Relaxed structures from a DFT study of the Σ57 (871)[-111] symmetric tilt grain boundary in fcc Rh

They can include metastable forms and reference structures, such as a clean host or a free molecule. Learned potentials proposed many of the starting structures, and made any amorphous part.

One form of the boundary (Rh132), relaxed in r2SCAN:
132
Lattice="6.5829 0 0 0 11.7143 0 0 0 23.9847" pbc="T T T"
Rh 0.008 10.63 0.008
Rh 4.389 0.471 0.092
Rh 2.195 2.013 0.182
Rh 6.581 3.56 0.337
Rh 4.389 5.093 0.601
Rh 2.194 6.621 0.868
Rh 0.002 8.154 1.131
Rh 4.388 9.701 1.287
Rh 2.193 11.243 1.376
Rh 6.575 1.084 1.46
Rh 4.392 2.649 1.594
Rh 2.2 4.179 1.748
Rh 0.013 5.731 2.102
Rh 4.392 7.245 2.388
Rh 2.191 8.771 2.544
Rh 6.579 10.308 2.675
Rh 4.384 0.139 2.754
Rh 2.196 1.706 2.819
Rh 6.566 3.264 2.96
Rh 4.404 4.814 3.339
Rh 2.21 6.353 3.63
Rh 6.58 7.868 3.83
Rh 4.377 9.373 3.987
Rh 0.005 0.772 4.102
Rh 2.19 10.913 4.051
Rh 4.385 2.342 4.186
Rh 2.157 3.873 4.294
Rh 0.03 5.477 4.87
Rh 4.383 6.922 5.159
Rh 2.184 8.462 5.317
Rh 2.204 1.436 5.431
Rh 6.581 10.013 5.382
Rh 4.393 11.589 5.408
Rh 0.012 2.99 5.499
Rh 0.014 0.604 6.73
Rh 4.414 2.178 6.73
Rh 2.417 3.758 6.73
Rh 4.864 4.799 6.73
Rh 2.241 6.227 6.73
Rh 6.565 7.553 6.73
Rh 4.393 9.169 6.73
Rh 2.205 10.754 6.73
Rh 2.204 1.436 8.03
Rh 0.012 2.99 7.961
Rh 2.184 8.462 8.144
Rh 6.581 10.013 8.078
Rh 4.393 11.589 8.052
Rh 4.383 6.922 8.302
Rh 0.03 5.477 8.591
Rh 2.157 3.873 9.166
Rh 4.385 2.342 9.274
Rh 0.005 0.772 9.359
Rh 2.19 10.913 9.409
Rh 4.377 9.373 9.474
Rh 6.58 7.868 9.631
Rh 2.21 6.353 9.831
Rh 4.404 4.814 10.121
Rh 6.566 3.264 10.5
Rh 2.196 1.706 10.642
Rh 4.384 0.139 10.707
Rh 6.579 10.308 10.786
Rh 2.191 8.771 10.917
Rh 4.392 7.245 11.073
Rh 0.013 5.731 11.358
Rh 2.2 4.179 11.712
Rh 4.392 2.649 11.866
Rh 6.575 1.084 12.001
Rh 2.193 11.243 12.085
Rh 4.388 9.701 12.174
Rh 0.002 8.154 12.329
Rh 2.194 6.621 12.593
Rh 4.389 5.093 12.86
Rh 6.581 3.56 13.124
Rh 2.195 2.013 13.279
Rh 4.389 0.471 13.368
Rh 0.008 10.63 13.452
Rh 2.191 9.066 13.586
Rh 4.383 7.536 13.741
Rh 6.569 5.983 14.095
Rh 2.191 4.469 14.38
Rh 4.392 2.944 14.536
Rh 0.004 1.406 14.667
Rh 2.199 11.575 14.746
Rh 4.387 10.008 14.811
Rh 0.017 8.45 14.953
Rh 2.179 6.9 15.332
Rh 4.372 5.361 15.622
Rh 0.003 3.846 15.822
Rh 4.393 0.801 16.044
Rh 2.206 2.341 15.979
Rh 6.578 10.943 16.094
Rh 2.198 9.372 16.179
Rh 4.426 7.841 16.287
Rh 6.553 6.238 16.862
Rh 2.2 4.792 17.151
Rh 4.399 3.252 17.309
Rh 2.19 0.126 17.401
Rh 0.002 1.702 17.375
Rh 4.379 10.278 17.423
Rh 6.571 8.724 17.492
Rh 4.377 0.96 18.723
Rh 2.19 2.545 18.723
Rh 0.018 4.161 18.723
Rh 4.342 5.487 18.723
Rh 1.718 6.916 18.723
Rh 4.165 7.956 18.723
Rh 2.169 9.536 18.723
Rh 6.569 11.11 18.723
Rh 2.19 0.126 20.045
Rh 6.571 8.724 19.953
Rh 4.379 10.278 20.022
Rh 0.002 1.702 20.07
Rh 4.399 3.252 20.136
Rh 2.2 4.792 20.294
Rh 6.553 6.238 20.583
Rh 4.426 7.841 21.159
Rh 2.198 9.372 21.266
Rh 4.393 0.801 21.402
Rh 6.578 10.943 21.351
Rh 2.206 2.341 21.466
Rh 0.003 3.846 21.623
Rh 4.372 5.361 21.823
Rh 2.179 6.9 22.114
Rh 0.017 8.45 22.493
Rh 4.387 10.008 22.634
Rh 2.199 11.575 22.699
Rh 0.004 1.406 22.778
Rh 4.392 2.944 22.909
Rh 2.191 4.469 23.065
Rh 6.569 5.983 23.351
Rh 4.383 7.536 23.705
Rh 2.191 9.066 23.859

One form of the boundary (Rh138), relaxed in r2SCAN:
138
Lattice="6.5829 0 0 0 11.7143 0 0 0 25.0363" pbc="T T T"
Rh 4.42 9.881 0.045
Rh 2.203 11.408 0.148
Rh 6.564 1.226 0.284
Rh 4.345 2.752 0.426
Rh 2.151 4.288 0.578
Rh 0 5.857 0.871
Rh 4.432 7.426 1.164
Rh 2.238 8.963 1.316
Rh 0.019 10.488 1.457
Rh 4.38 0.307 1.594
Rh 2.163 1.833 1.697
Rh 6.543 3.374 1.827
Rh 4.365 4.931 2.057
Rh 2.213 6.499 2.245
Rh 0.051 8.063 2.611
Rh 4.418 9.569 2.771
Rh 2.203 11.099 2.88
Rh 6.564 0.913 3.007
Rh 4.355 2.445 3.111
Rh 2.159 4.001 3.213
Rh 6.543 5.552 3.405
Rh 4.44 7.152 3.899
Rh 2.246 8.684 4.079
Rh 0.018 10.203 4.201
Rh 4.38 11.706 4.345
Rh 2.169 1.519 4.413
Rh 6.553 3.079 4.485
Rh 4.345 4.631 4.604
Rh 2.132 6.182 4.728
Rh 0.089 7.85 5.408
Rh 4.419 9.282 5.575
Rh 2.199 10.816 5.689
Rh 6.568 0.635 5.761
Rh 4.361 2.195 5.793
Rh 2.158 3.746 5.827
Rh 6.542 5.312 5.907
Rh 2.181 1.366 7.13
Rh 6.554 2.933 7.13
Rh 4.364 4.491 7.13
Rh 2.344 6.057 7.13
Rh 4.765 7.121 7.13
Rh 2.269 8.578 7.13
Rh 0.022 9.957 7.13
Rh 4.388 11.52 7.13
Rh 2.158 3.746 8.432
Rh 6.542 5.312 8.352
Rh 6.568 0.635 8.498
Rh 4.361 2.195 8.467
Rh 2.199 10.816 8.571
Rh 4.419 9.282 8.684
Rh 0.089 7.85 8.852
Rh 2.132 6.182 9.532
Rh 4.345 4.631 9.655
Rh 2.169 1.519 9.846
Rh 6.553 3.079 9.774
Rh 4.38 11.706 9.915
Rh 0.018 10.203 10.058
Rh 2.246 8.684 10.18
Rh 4.44 7.152 10.361
Rh 6.543 5.552 10.854
Rh 2.159 4.001 11.047
Rh 4.355 2.445 11.148
Rh 6.564 0.913 11.252
Rh 2.203 11.099 11.38
Rh 4.418 9.569 11.489
Rh 0.051 8.063 11.649
Rh 2.213 6.499 12.015
Rh 4.365 4.931 12.202
Rh 6.543 3.374 12.433
Rh 2.163 1.833 12.563
Rh 4.38 0.307 12.666
Rh 0.019 10.488 12.803
Rh 2.238 8.963 12.944
Rh 4.432 7.426 13.096
Rh 0 5.857 13.389
Rh 2.151 4.288 13.682
Rh 4.345 2.752 13.834
Rh 6.564 1.226 13.975
Rh 2.203 11.408 14.112
Rh 4.42 9.881 14.215
Rh 0.04 8.34 14.345
Rh 2.218 6.784 14.575
Rh 4.37 5.215 14.763
Rh 6.532 3.651 15.129
Rh 2.165 2.145 15.289
Rh 4.38 0.616 15.398
Rh 0.019 10.802 15.526
Rh 2.228 9.269 15.629
Rh 4.423 7.713 15.731
Rh 0.039 6.163 15.924
Rh 2.143 4.563 16.417
Rh 4.337 3.03 16.597
Rh 6.565 1.511 16.719
Rh 2.203 0.009 16.863
Rh 4.414 10.195 16.931
Rh 0.03 8.635 17.003
Rh 2.238 7.083 17.122
Rh 4.451 5.533 17.246
Rh 6.493 3.865 17.926
Rh 2.163 2.432 18.094
Rh 4.384 0.898 18.207
Rh 4.424 7.969 18.346
Rh 2.222 9.519 18.311
Rh 0.014 11.079 18.279
Rh 0.041 6.402 18.425
Rh 2.194 0.195 19.648
Rh 6.561 1.758 19.648
Rh 4.313 3.136 19.648
Rh 1.818 4.593 19.648
Rh 4.239 5.657 19.648
Rh 2.219 7.223 19.648
Rh 0.029 8.781 19.648
Rh 4.402 10.349 19.648
Rh 0.041 6.402 20.871
Rh 4.424 7.969 20.95
Rh 2.222 9.519 20.985
Rh 0.014 11.079 21.017
Rh 4.384 0.898 21.089
Rh 2.163 2.432 21.202
Rh 6.493 3.865 21.37
Rh 4.451 5.533 22.05
Rh 2.238 7.083 22.173
Rh 0.03 8.635 22.292
Rh 2.203 0.009 22.433
Rh 4.414 10.195 22.364
Rh 6.565 1.511 22.577
Rh 4.337 3.03 22.699
Rh 2.143 4.563 22.879
Rh 0.039 6.163 23.372
Rh 4.423 7.713 23.565
Rh 2.228 9.269 23.666
Rh 0.019 10.802 23.77
Rh 4.38 0.616 23.898
Rh 2.165 2.145 24.007
Rh 6.532 3.651 24.167
Rh 4.37 5.215 24.533
Rh 2.218 6.784 24.721
Rh 0.04 8.34 24.951

One form of the boundary (Rh146), relaxed in r2SCAN:
146
Lattice="6.5829 0 0 0 11.7143 0 0 0 26.5026" pbc="T T T"
Rh 0.011 10.497 0.043
Rh 4.393 0.311 0.283
Rh 2.189 1.838 0.538
Rh 6.572 3.377 0.705
Rh 4.381 4.917 0.827
Rh 2.186 6.472 0.921
Rh 0.008 8.04 1.049
Rh 4.408 9.584 1.214
Rh 2.214 11.128 1.538
Rh 0.001 0.925 1.768
Rh 4.38 2.446 1.969
Rh 2.179 3.978 2.111
Rh 6.575 5.524 2.202
Rh 4.39 7.094 2.279
Rh 2.183 8.659 2.418
Rh 0.022 10.211 2.786
Rh 4.409 0.03 3.059
Rh 2.189 1.541 3.249
Rh 6.567 3.042 3.417
Rh 4.381 4.581 3.499
Rh 2.198 6.154 3.553
Rh 0 7.729 3.636
Rh 4.358 9.269 3.751
Rh 2.232 10.868 4.314
Rh 6.581 0.6 4.567
Rh 4.373 2.132 4.752
Rh 2.185 3.675 4.827
Rh 0.001 5.256 4.854
Rh 4.398 6.821 4.881
Rh 2.21 8.378 4.95
Rh 2.174 1.209 6.177
Rh 6.581 2.828 6.177
Rh 4.394 4.42 6.177
Rh 2.203 5.985 6.177
Rh 0.031 7.564 6.177
Rh 4.621 9.141 6.177
Rh 0.473 10.211 6.177
Rh 4.463 11.621 6.177
Rh 2.21 8.378 7.404
Rh 2.185 3.675 7.526
Rh 0.001 5.256 7.499
Rh 4.398 6.821 7.473
Rh 4.373 2.132 7.601
Rh 6.581 0.6 7.786
Rh 2.232 10.868 8.039
Rh 4.358 9.269 8.603
Rh 0 7.729 8.717
Rh 2.198 6.154 8.8
Rh 6.567 3.042 8.936
Rh 4.381 4.581 8.854
Rh 2.189 1.541 9.105
Rh 4.409 0.03 9.294
Rh 0.022 10.211 9.567
Rh 2.183 8.659 9.935
Rh 4.39 7.094 10.075
Rh 2.179 3.978 10.242
Rh 6.575 5.524 10.151
Rh 4.38 2.446 10.384
Rh 0.001 0.925 10.585
Rh 2.214 11.128 10.815
Rh 4.408 9.584 11.139
Rh 0.008 8.04 11.304
Rh 2.186 6.472 11.432
Rh 4.381 4.917 11.526
Rh 6.572 3.377 11.648
Rh 2.189 1.838 11.816
Rh 4.393 0.311 12.07
Rh 0.011 10.497 12.31
Rh 2.202 8.964 12.548
Rh 4.388 7.409 12.695
Rh 0 5.857 12.802
Rh 2.195 4.305 12.91
Rh 4.381 2.751 13.056
Rh 6.572 1.218 13.294
Rh 2.19 11.404 13.535
Rh 4.394 9.876 13.789
Rh 0.011 8.338 13.956
Rh 2.202 6.797 14.079
Rh 4.397 5.243 14.172
Rh 6.575 3.674 14.301
Rh 2.175 2.13 14.465
Rh 4.369 0.586 14.789
Rh 6.582 10.789 15.02
Rh 2.203 9.268 15.22
Rh 4.404 7.736 15.362
Rh 2.193 4.62 15.53
Rh 0.008 6.19 15.453
Rh 4.4 3.055 15.669
Rh 6.561 1.503 16.037
Rh 2.174 11.684 16.31
Rh 4.394 10.173 16.5
Rh 0.016 8.672 16.669
Rh 4.385 5.56 16.805
Rh 2.202 7.133 16.75
Rh 0 3.985 16.887
Rh 2.225 2.445 17.002
Rh 4.35 0.846 17.565
Rh 0.002 11.115 17.818
Rh 2.21 9.582 18.003
Rh 2.185 4.893 18.132
Rh 6.582 6.458 18.106
Rh 4.398 8.039 18.079
Rh 4.373 3.336 18.201
Rh 2.119 0.093 19.428
Rh 6.11 1.504 19.428
Rh 1.962 2.573 19.428
Rh 6.552 4.15 19.428
Rh 4.38 5.729 19.428
Rh 2.189 7.294 19.428
Rh 0.002 8.887 19.428
Rh 4.409 10.505 19.428
Rh 4.373 3.336 20.655
Rh 2.185 4.893 20.724
Rh 6.582 6.458 20.75
Rh 4.398 8.039 20.777
Rh 2.21 9.582 20.853
Rh 0.002 11.115 21.037
Rh 4.35 0.846 21.291
Rh 2.225 2.445 21.854
Rh 0 3.985 21.968
Rh 4.385 5.56 22.051
Rh 2.202 7.133 22.105
Rh 0.016 8.672 22.187
Rh 4.394 10.173 22.356
Rh 2.174 11.684 22.546
Rh 6.561 1.503 22.819
Rh 4.4 3.055 23.187
Rh 2.193 4.62 23.326
Rh 0.008 6.19 23.403
Rh 4.404 7.736 23.494
Rh 2.203 9.268 23.636
Rh 6.582 10.789 23.836
Rh 4.369 0.586 24.066
Rh 2.175 2.13 24.391
Rh 6.575 3.674 24.555
Rh 4.397 5.243 24.684
Rh 2.202 6.797 24.777
Rh 0.011 8.338 24.899
Rh 4.394 9.876 25.067
Rh 2.19 11.404 25.321
Rh 6.572 1.218 25.561
Rh 4.381 2.751 25.799
Rh 2.195 4.305 25.946
Rh 0 5.857 26.054
Rh 4.388 7.409 26.161
Rh 2.202 8.964 26.308

One form of the boundary (Rh128), relaxed in r2SCAN:
128
Lattice="6.5829 0 0 0 11.7143 0 0 0 23.3668" pbc="T T T"
Rh 6.562 10.605 0
Rh 4.397 0.472 0.116
Rh 2.221 2.038 0.228
Rh 0.029 3.572 0.423
Rh 4.403 5.1 0.633
Rh 2.18 6.614 0.848
Rh 6.554 8.142 1.057
Rh 4.362 9.676 1.252
Rh 2.186 11.242 1.364
Rh 0.021 1.109 1.481
Rh 4.422 2.656 1.624
Rh 2.223 4.197 1.905
Rh 0.004 5.703 2.119
Rh 4.372 7.222 2.309
Rh 2.165 8.744 2.513
Rh 6.568 10.285 2.624
Rh 4.398 0.153 2.71
Rh 2.196 1.727 2.836
Rh 0.033 3.271 3.162
Rh 4.413 4.805 3.406
Rh 2.187 6.314 3.588
Rh 6.556 7.813 3.789
Rh 4.367 9.336 3.908
Rh 2.196 10.918 3.974
Rh 0.007 0.786 4.053
Rh 4.376 2.337 4.163
Rh 2.236 3.922 4.671
Rh 0 5.369 4.917
Rh 4.362 6.886 5.126
Rh 2.173 8.42 5.234
Rh 6.578 10.01 5.265
Rh 4.404 11.586 5.294
Rh 2.226 1.435 5.359
Rh 0.05 0.621 6.582
Rh 4.657 2.204 6.582
Rh 0.504 3.308 6.582
Rh 4.512 4.691 6.582
Rh 2.158 5.931 6.582
Rh 6.569 7.574 6.582
Rh 4.386 9.166 6.582
Rh 2.206 10.745 6.582
Rh 2.226 1.435 7.805
Rh 2.173 8.42 7.93
Rh 6.578 10.01 7.899
Rh 4.404 11.586 7.87
Rh 4.362 6.886 8.038
Rh 0 5.369 8.247
Rh 2.236 3.922 8.492
Rh 4.376 2.337 9.001
Rh 0.007 0.786 9.111
Rh 2.196 10.918 9.19
Rh 4.367 9.336 9.256
Rh 6.556 7.813 9.374
Rh 2.187 6.314 9.576
Rh 4.413 4.805 9.758
Rh 0.033 3.271 10.002
Rh 2.196 1.727 10.328
Rh 4.398 0.153 10.453
Rh 6.568 10.285 10.54
Rh 2.165 8.744 10.651
Rh 4.372 7.222 10.855
Rh 0.004 5.703 11.044
Rh 2.223 4.197 11.259
Rh 4.422 2.656 11.54
Rh 0.021 1.109 11.683
Rh 2.186 11.242 11.8
Rh 4.362 9.676 11.912
Rh 6.554 8.142 12.107
Rh 2.18 6.614 12.316
Rh 4.403 5.1 12.531
Rh 0.029 3.572 12.74
Rh 2.221 2.038 12.936
Rh 4.397 0.472 13.048
Rh 6.562 10.605 13.164
Rh 2.161 9.058 13.307
Rh 4.36 7.518 13.588
Rh 6.579 6.011 13.803
Rh 2.211 4.492 13.993
Rh 4.418 2.97 14.196
Rh 0.015 1.43 14.307
Rh 2.185 11.561 14.394
Rh 4.387 9.987 14.519
Rh 6.55 8.444 14.845
Rh 2.169 6.91 15.09
Rh 4.396 5.401 15.271
Rh 0.027 3.901 15.473
Rh 2.216 2.378 15.592
Rh 4.387 0.797 15.657
Rh 6.576 10.928 15.737
Rh 2.206 9.377 15.846
Rh 4.346 7.792 16.355
Rh 0 6.345 16.6
Rh 2.221 4.828 16.809
Rh 0.005 1.704 16.948
Rh 4.41 3.294 16.917
Rh 2.179 0.129 16.978
Rh 4.357 10.279 17.043
Rh 4.377 0.969 18.265
Rh 2.197 2.549 18.265
Rh 0.014 4.14 18.265
Rh 4.425 5.783 18.265
Rh 2.07 7.023 18.265
Rh 6.078 8.407 18.265
Rh 1.925 9.511 18.265
Rh 6.532 11.094 18.265
Rh 4.357 10.279 19.488
Rh 2.179 0.129 19.553
Rh 0.005 1.704 19.582
Rh 4.41 3.294 19.614
Rh 2.221 4.828 19.721
Rh 0 6.345 19.93
Rh 4.346 7.792 20.176
Rh 2.206 9.377 20.685
Rh 6.576 10.928 20.794
Rh 4.387 0.797 20.874
Rh 2.216 2.378 20.939
Rh 0.027 3.901 21.058
Rh 4.396 5.401 21.259
Rh 2.169 6.91 21.441
Rh 6.55 8.444 21.686
Rh 4.387 9.987 22.011
Rh 2.185 11.561 22.137
Rh 0.015 1.43 22.223
Rh 4.418 2.97 22.334
Rh 2.211 4.492 22.538
Rh 6.579 6.011 22.728
Rh 4.36 7.518 22.942
Rh 2.161 9.058 23.223

The cleaved cell (Rh132, net moment 0.1 μB), relaxed in r2SCAN:
132
Lattice="6.5829 0 0 0 11.7143 0 0 0 36.9847" pbc="T T F"
Rh 6.531 2.562 6.732
Rh 4.384 4.07 6.922
Rh 2.239 5.582 7.059
Rh 4.348 8.703 7.414
Rh 2.172 10.22 7.591
Rh 0.013 0.086 7.712
Rh 4.391 1.616 7.876
Rh 2.18 3.143 8.002
Rh 0.011 4.733 8.182
Rh 4.411 6.267 8.356
Rh 2.162 7.773 8.519
Rh 6.567 9.326 8.686
Rh 4.386 10.882 8.855
Rh 2.207 0.704 9.021
Rh 0.014 2.232 9.266
Rh 4.388 3.779 9.454
Rh 2.188 5.324 9.611
Rh 0.001 6.854 9.729
Rh 4.398 8.381 9.961
Rh 2.193 9.924 10.137
Rh 6.575 11.471 10.319
Rh 4.374 1.284 10.508
Rh 2.19 2.827 10.687
Rh 0.014 4.386 10.863
Rh 4.397 5.918 11.04
Rh 2.189 7.456 11.211
Rh 6.574 9.006 11.374
Rh 4.385 10.549 11.57
Rh 2.196 0.374 11.74
Rh 0 1.912 11.904
Rh 4.392 3.466 12.076
Rh 2.194 5.004 12.264
Rh 6.58 6.548 12.44
Rh 4.388 8.092 12.613
Rh 2.192 9.631 12.774
Rh 0.001 11.179 12.967
Rh 4.391 1.008 13.154
Rh 2.194 2.543 13.333
Rh 0 4.077 13.507
Rh 4.385 5.62 13.683
Rh 2.194 7.167 13.857
Rh 6.581 8.712 14.03
Rh 4.384 10.247 14.22
Rh 2.19 0.072 14.394
Rh 6.58 1.614 14.586
Rh 4.388 3.154 14.764
Rh 2.194 4.694 14.943
Rh 0 6.243 15.102
Rh 4.387 7.78 15.293
Rh 2.19 9.319 15.466
Rh 6.581 10.863 15.644
Rh 4.386 0.692 15.822
Rh 2.194 2.232 16.001
Rh 6.581 3.772 16.177
Rh 4.389 5.314 16.349
Rh 2.195 6.856 16.528
Rh 0.001 8.397 16.707
Rh 4.388 9.938 16.886
Rh 2.193 11.478 17.063
Rh 0 1.306 17.248
Rh 4.39 2.849 17.43
Rh 2.197 4.391 17.604
Rh 0.001 5.931 17.774
Rh 4.386 7.468 17.958
Rh 2.193 9.01 18.134
Rh 6.582 10.553 18.311
Rh 4.389 0.381 18.492
Rh 2.196 1.924 18.673
Rh 0.003 3.466 18.854
Rh 4.392 5.006 19.037
Rh 2.192 6.543 19.215
Rh 6.582 8.086 19.383
Rh 4.388 9.629 19.556
Rh 2.196 11.171 19.737
Rh 0.003 0.997 19.92
Rh 4.39 2.539 20.098
Rh 2.195 4.08 20.278
Rh 0 5.62 20.461
Rh 4.389 7.163 20.632
Rh 2.195 8.704 20.807
Rh 0.001 10.243 20.983
Rh 4.393 0.071 21.161
Rh 2.199 1.615 21.341
Rh 0.005 3.156 21.52
Rh 4.391 4.693 21.708
Rh 2.195 6.234 21.883
Rh 6.582 7.781 22.046
Rh 4.39 9.32 22.219
Rh 2.197 10.863 22.397
Rh 0.003 0.689 22.586
Rh 4.392 2.224 22.771
Rh 2.195 3.763 22.959
Rh 0.002 5.311 23.137
Rh 4.393 6.86 23.31
Rh 2.198 8.4 23.474
Rh 0.003 9.932 23.648
Rh 4.384 11.471 23.827
Rh 2.193 1.301 24.016
Rh 0.002 2.846 24.205
Rh 4.389 4.391 24.367
Rh 2.198 5.931 24.54
Rh 6.581 7.469 24.726
Rh 4.389 9.022 24.908
Rh 2.193 10.566 25.073
Rh 6.581 0.388 25.24
Rh 4.401 1.937 25.425
Rh 2.209 3.475 25.612
Rh 0 5.019 25.78
Rh 4.37 6.549 25.954
Rh 2.18 8.088 26.118
Rh 0.008 9.652 26.295
Rh 4.405 11.179 26.474
Rh 2.205 1.003 26.655
Rh 6.567 2.559 26.853
Rh 4.373 4.088 27.089
Rh 2.205 5.617 27.263
Rh 0.014 7.154 27.371
Rh 4.39 8.708 27.53
Rh 2.185 10.242 27.71
Rh 6.57 0.06 27.961
Rh 4.397 1.61 28.103
Rh 2.195 3.131 28.239
Rh 0.001 4.691 28.458
Rh 4.401 6.24 28.589
Rh 2.188 7.754 28.805
Rh 0.016 9.339 28.977
Rh 4.379 10.881 29.114
Rh 2.197 0.682 29.249
Rh 0.043 2.235 29.388
Rh 6.544 6.899 29.915
Rh 4.394 8.419 30.063
Rh 2.244 9.926 30.252

The cleaved cell (Rh132, net moment 13.3 μB), relaxed in r2SCAN under constraints:
132
Lattice="6.5829 0 0 0 11.7143 0 0 0 36.9847" pbc="T T F"
Rh 0.034 2.637 6.918
Rh 2.215 1.125 7.077
Rh 4.4 11.299 7.205
Rh 0.014 9.729 7.36
Rh 2.198 8.168 7.533
Rh 4.384 6.614 7.714
Rh 6.557 5.06 7.89
Rh 2.189 3.545 8.07
Rh 4.4 2.026 8.188
Rh 0.011 0.455 8.328
Rh 2.21 10.625 8.468
Rh 4.396 9.084 8.605
Rh 6.581 7.525 8.79
Rh 2.18 5.993 9.017
Rh 4.361 4.461 9.213
Rh 6.57 2.934 9.465
Rh 2.203 1.398 9.636
Rh 4.397 11.572 9.771
Rh 0.007 10.035 9.917
Rh 2.188 8.482 10.088
Rh 4.374 6.941 10.264
Rh 6.577 5.411 10.501
Rh 2.198 3.879 10.717
Rh 4.399 2.342 10.889
Rh 0.003 0.793 11.05
Rh 2.199 10.964 11.18
Rh 4.391 9.417 11.316
Rh 6.576 7.859 11.493
Rh 2.181 6.319 11.737
Rh 4.378 4.779 11.935
Rh 6.58 3.241 12.126
Rh 2.198 1.706 12.283
Rh 4.395 0.16 12.418
Rh 0.013 10.328 12.548
Rh 2.196 8.783 12.707
Rh 4.381 7.238 12.88
Rh 6.569 5.684 13.148
Rh 2.183 4.146 13.388
Rh 4.387 2.626 13.558
Rh 0.005 1.095 13.71
Rh 2.207 11.266 13.828
Rh 4.399 9.713 13.944
Rh 0.003 8.156 14.106
Rh 2.18 6.599 14.38
Rh 4.389 5.093 14.605
Rh 6.581 3.56 14.869
Rh 2.195 2.013 15.025
Rh 4.389 0.471 15.114
Rh 0.008 10.63 15.198
Rh 2.191 9.066 15.332
Rh 4.383 7.536 15.486
Rh 6.569 5.983 15.84
Rh 2.191 4.469 16.126
Rh 4.392 2.944 16.282
Rh 0.004 1.406 16.413
Rh 2.199 11.575 16.492
Rh 4.387 10.008 16.557
Rh 0.017 8.45 16.698
Rh 2.179 6.9 17.077
Rh 4.372 5.361 17.368
Rh 0.003 3.846 17.568
Rh 2.206 2.341 17.725
Rh 4.393 0.801 17.789
Rh 6.578 10.943 17.84
Rh 2.198 9.372 17.924
Rh 4.426 7.841 18.032
Rh 6.553 6.238 18.608
Rh 2.2 4.792 18.897
Rh 2.19 0.126 19.146
Rh 0.002 1.702 19.12
Rh 4.399 3.252 19.054
Rh 6.571 8.724 19.237
Rh 4.379 10.278 19.169
Rh 4.377 0.96 20.468
Rh 2.19 2.545 20.468
Rh 0.018 4.161 20.468
Rh 4.342 5.487 20.468
Rh 1.718 6.916 20.468
Rh 4.165 7.956 20.468
Rh 2.169 9.536 20.468
Rh 6.569 11.11 20.468
Rh 6.571 8.724 21.699
Rh 2.19 0.126 21.79
Rh 0.002 1.702 21.816
Rh 4.379 10.278 21.767
Rh 4.399 3.252 21.882
Rh 2.2 4.792 22.039
Rh 6.553 6.238 22.329
Rh 4.426 7.841 22.904
Rh 2.198 9.372 23.012
Rh 4.393 0.801 23.147
Rh 6.578 10.943 23.096
Rh 2.206 2.341 23.212
Rh 0.003 3.846 23.369
Rh 4.372 5.361 23.569
Rh 2.179 6.9 23.859
Rh 0.017 8.45 24.238
Rh 4.387 10.008 24.38
Rh 2.199 11.575 24.445
Rh 0.004 1.406 24.524
Rh 4.392 2.944 24.655
Rh 2.191 4.469 24.811
Rh 6.569 5.983 25.096
Rh 4.383 7.536 25.45
Rh 2.191 9.066 25.604
Rh 0.008 10.63 25.739
Rh 4.389 0.471 25.823
Rh 2.195 2.013 25.912
Rh 6.581 3.56 26.067
Rh 4.389 5.093 26.331
Rh 2.177 6.615 26.537
Rh 6.579 8.166 26.833
Rh 4.397 9.718 26.991
Rh 2.209 11.267 27.101
Rh 0.007 1.09 27.212
Rh 4.389 2.623 27.341
Rh 2.165 4.142 27.504
Rh 6.548 5.679 27.805
Rh 4.377 7.219 28.109
Rh 2.204 8.749 28.297
Rh 0.022 10.313 28.45
Rh 4.412 0.145 28.542
Rh 2.205 1.688 28.638
Rh 0.001 3.248 28.785
Rh 4.37 4.76 28.943
Rh 2.156 6.271 29.128
Rh 0.002 7.83 29.369
Rh 4.406 9.415 29.546
Rh 2.219 10.983 29.667
Rh 0.02 0.832 29.794
Rh 4.401 2.355 29.913
Rh 2.205 3.845 30.066
